Relaxed surfaces of Cd2ZnSe2S (Cmc21)

Miller indices refer to the conventional cell with roughly a = 12.7 Å, b = 7.3 Å, c = 6.8 Å. A slab's termination, or an adsorbate's site, needn't be the most stable one. Unless it was free, the lattice is the bulk crystal's, which may come from another functional.

A (100) slab (8 Cd, 4 S, 8 Se and 4 Zn atoms), relaxed in r2SCAN+rVV10 with the first 8 atoms held:
24
Lattice="6.7077 0 0 0 7.166 0 0 0 24.9373" pbc="T T F"
Se 2.641 2.298 11.495
Cd 6.705 2.326 11.456
Cd 3.351 4.84 11.456
Se 5.995 4.868 11.495
S 5.801 1.029 13.442
Zn 3.464 1.064 13.442
Zn 0.11 6.102 13.442
S 2.447 6.137 13.442
S 2.479 2.49 7.111
S 5.833 4.676 7.111
Zn 0.347 2.885 7.676
Zn 3.701 4.281 7.676
Cd 3.325 1.269 9.137
Se 5.988 1.284 9.135
Se 2.634 5.882 9.135
Cd 6.679 5.897 9.137
Se 2.619 2.283 15.383
Se 5.973 4.883 15.383
Cd 6.655 2.314 15.497
Cd 3.301 4.852 15.497
Cd 3.696 0.796 17.249
Cd 0.342 6.37 17.249
Se 6.072 1.479 17.918
Se 2.718 5.687 17.918

A (100) slab (8 Cd, 4 S, 8 Se and 4 Zn atoms), relaxed in r2SCAN+rVV10:
24
Lattice="6.7077 0 0 0 7.166 0 0 0 24.6049" pbc="T T F"
Se 6.024 1.405 7.015
Se 2.67 5.761 7.015
Cd 3.599 0.893 7.708
Cd 0.246 6.273 7.708
Zn 0.044 2.496 9.048
Zn 3.397 4.67 9.048
S 2.406 2.544 9.194
S 5.76 4.622 9.194
Se 5.917 1.266 11.051
Se 2.564 5.9 11.051
Cd 3.262 1.293 11.251
Cd 6.616 5.873 11.251
Cd 6.616 2.29 13.354
Cd 3.262 4.876 13.354
Se 2.564 2.317 13.554
Se 5.917 4.849 13.554
S 5.76 1.039 15.411
S 2.406 6.127 15.411
Zn 3.397 1.087 15.557
Zn 0.044 6.079 15.557
Cd 0.246 2.69 16.897
Cd 3.599 4.476 16.897
Se 2.67 2.178 17.59
Se 6.024 4.988 17.59

A (110) slab (8 Cd, 4 S, 8 Se and 4 Zn atoms), relaxed in r2SCAN+rVV10 with the first 8 atoms held:
24
Lattice="6.7077 0 0 0 7.2061 0 0 0 24.8831" pbc="T T F"
Se 2.641 1.315 11.182
Cd 6.705 1.295 11.226
Cd 3.351 5.992 11.432
Se 5.995 5.971 11.476
Cd 3.351 2.545 13.407
Se 5.995 2.593 13.412
Zn 0.11 4.896 13.515
S 2.447 4.913 13.545
Se 6.089 6.117 6.995
S 2.457 1.41 7.249
Cd 3.649 6.509 7.666
Zn 0.323 0.938 7.781
Zn 3.43 2.374 9.093
S 5.799 2.367 9.094
Cd 6.681 4.781 9.177
Se 2.637 4.693 9.252
S 5.802 5.917 15.346
Se 2.624 1.045 15.44
Zn 3.431 5.909 15.437
Cd 6.664 1.112 15.544
Cd 0.289 4.426 16.994
Cd 3.683 2.724 17.131
Se 2.71 5.052 17.588
Se 6.08 2.189 17.866

A (310) slab (12 Cd, 6 S, 12 Se and 6 Zn atoms), relaxed in r2SCAN+rVV10:
36
Lattice="6.7077 0 0 0 12.435 0 0 0 23.1147" pbc="T T F"
Se 2.744 4.171 6.916
Se 2.732 12.352 7.148
S 2.437 8.496 7.307
Cd 0.396 4.228 7.838
Zn 0.354 8.479 8.04
Cd 0.353 12.331 8.001
Cd 3.217 6.335 8.312
Zn 3.336 10.338 8.356
Cd 3.231 2.122 8.492
Se 5.9 6.43 8.527
S 5.741 10.27 8.553
Se 5.913 2.113 8.779
Se 2.525 10.425 10.717
S 2.384 2.259 10.948
Se 2.56 6.086 10.914
Cd 6.579 10.399 11
Zn 0.039 2.223 11.1
Cd 6.618 6.143 11.087
Cd 3.264 0.144 12.027
Zn 3.393 4.065 12.015
Cd 3.225 8.323 12.115
Se 5.913 0.201 12.2
S 5.738 4.028 12.167
Se 5.879 8.297 12.398
Se 2.559 4.174 14.336
Cd 6.585 4.165 14.622
S 2.388 8.452 14.561
Se 2.546 12.292 14.588
Zn 6.69 8.384 14.758
Cd 6.571 12.387 14.803
Cd 3.706 6.391 15.114
Zn 3.708 10.243 15.075
Cd 3.749 2.059 15.277
S 5.791 10.226 15.808
Se 6.086 6.37 15.967
Se 6.097 2.116 16.198

A (010) slab (12 Cd, 6 S, 12 Se and 6 Zn atoms), relaxed in r2SCAN+rVV10:
36
Lattice="6.7077 0 0 0 12.5045 0 0 0 23.0701" pbc="T T F"
S 5.814 0 7.064
Se 6.076 4.322 7.17
Se 6.076 8.183 7.17
Zn 3.777 0 7.884
Cd 3.693 4.247 8.01
Cd 3.693 8.258 8.01
Cd 6.569 2.028 8.33
Cd 6.569 10.477 8.33
Se 2.549 1.956 8.519
Zn 6.694 6.252 8.519
Se 2.549 10.549 8.519
S 2.388 6.252 8.767
S 5.713 6.252 10.69
Se 5.914 1.953 10.941
Zn 3.366 6.252 10.911
Se 5.914 10.551 10.941
Cd 3.264 1.984 11.094
Cd 3.264 10.521 11.094
Cd 6.618 4.269 11.976
Cd 6.618 8.236 11.976
Se 2.56 4.299 12.13
Se 2.56 8.205 12.13
Zn 0.012 0 12.159
S 2.359 0 12.38
S 5.742 0 14.303
Zn 3.34 0 14.551
Se 5.903 4.297 14.551
Se 5.903 8.208 14.551
Cd 3.216 4.225 14.74
Cd 3.216 8.28 14.74
Cd 0.339 2.006 15.06
Cd 0.339 10.499 15.06
Zn 0.423 6.252 15.186
Se 2.722 1.931 15.9
Se 2.722 10.574 15.9
S 2.46 6.252 16.006
